Relaxed point defects in SiN (Pnnm)

Each is one defect in a periodic cell, named by the atoms that it adds and removes. Nearby atoms may have rearranged, and its site needn't be the most stable one. Unless it was free, the lattice is the bulk crystal's, which may come from another functional.

One Si vacancy (N48Si47, net moment 0.8 μB), relaxed in r2SCAN:
95
Lattice="0 7.2096 -8.6577 0 -7.2096 -8.6577 -9.5891 -21.6289 0" pbc="T T T"
Si -7.399 -16.927 -15.882
Si -2.205 -4.765 -15.868
N -1.045 -1.588 -15.873
N -8.48 -20.156 -15.805
Si -9.368 -20.427 -14.466
N -8.245 -16.425 -14.435
N -6.142 -12.415 -14.431
N -3.449 -9.169 -14.42
N -1.346 -5.205 -14.434
Si -0.168 -1.117 -14.402
N -8.546 -20.018 -12.955
Si -7.011 -19.202 -12.999
Si -7.389 -16.873 -12.995
N -5.854 -16.031 -12.984
N -3.735 -5.609 -12.981
Si -2.204 -4.772 -12.982
Si -2.589 -2.434 -12.988
N -1.046 -1.623 -12.987
Si -4.99 -15.557 -11.553
N -6.103 -12.373 -11.552
N -1.348 -5.206 -11.553
Si -9.399 -20.462 -11.54
N -8.244 -16.416 -11.544
Si -4.606 -13.222 -11.546
N -3.449 -9.174 -11.545
Si -5.011 -8.374 -11.539
Si -4.612 -6.044 -11.546
Si -0.186 -1.172 -11.54
N -8.542 -20.014 -10.091
Si -7.001 -19.195 -10.102
Si -7.348 -16.853 -10.132
N -5.829 -16.023 -10.101
N -3.728 -12.807 -10.101
Si -7.074 -12.096 -10.089
Si -2.622 -9.643 -10.108
N -5.858 -8.85 -10.102
N -3.747 -5.613 -10.111
Si -2.197 -4.78 -10.102
Si -2.594 -2.425 -10.116
N -1.057 -1.609 -10.103
N -8.242 -23.619 -8.658
Si -9.403 -20.469 -8.658
N -6.139 -19.627 -8.658
N -8.205 -16.389 -8.658
Si -4.968 -15.571 -8.658
Si -4.605 -13.233 -8.658
N -6.121 -12.429 -8.658
N -3.454 -9.187 -8.658
Si -5.017 -8.378 -8.658
Si -4.598 -6.04 -8.658
N -1.392 -4.887 -8.658
N -3.443 -2.013 -8.658
Si -0.188 -1.185 -8.658
N -1.334 2.034 -8.658
Si -0.21 5.7 -8.658
N -8.542 -20.014 -7.225
Si -7.001 -19.195 -7.214
Si -7.348 -16.853 -7.184
N -5.829 -16.023 -7.215
N -3.728 -12.807 -7.215
Si -7.074 -12.095 -7.227
Si -2.622 -9.643 -7.208
N -5.858 -8.849 -7.215
N -3.747 -5.613 -7.205
Si -2.197 -4.781 -7.214
Si -2.594 -2.425 -7.2
N -1.057 -1.609 -7.214
Si -9.399 -20.462 -5.776
N -8.244 -16.416 -5.772
Si -4.99 -15.557 -5.763
Si -4.606 -13.222 -5.77
N -6.103 -12.373 -5.764
N -3.449 -9.174 -5.771
Si -5.011 -8.374 -5.777
Si -4.612 -6.044 -5.77
N -1.349 -5.206 -5.763
Si -0.187 -1.172 -5.776
N -8.546 -20.018 -4.361
Si -7.011 -19.202 -4.317
Si -7.389 -16.873 -4.322
N -5.854 -16.031 -4.332
N -3.736 -5.609 -4.335
Si -2.205 -4.772 -4.334
Si -2.589 -2.434 -4.328
N -1.046 -1.624 -4.329
N -8.245 -16.425 -2.881
N -6.142 -12.415 -2.885
N -3.449 -9.168 -2.896
N -1.346 -5.205 -2.882
Si -0.168 -1.118 -2.914
Si -9.367 -20.427 -2.85
N -8.48 -20.158 -1.511
Si -7.399 -16.928 -1.434
Si -2.205 -4.765 -1.448
N -1.045 -1.588 -1.443
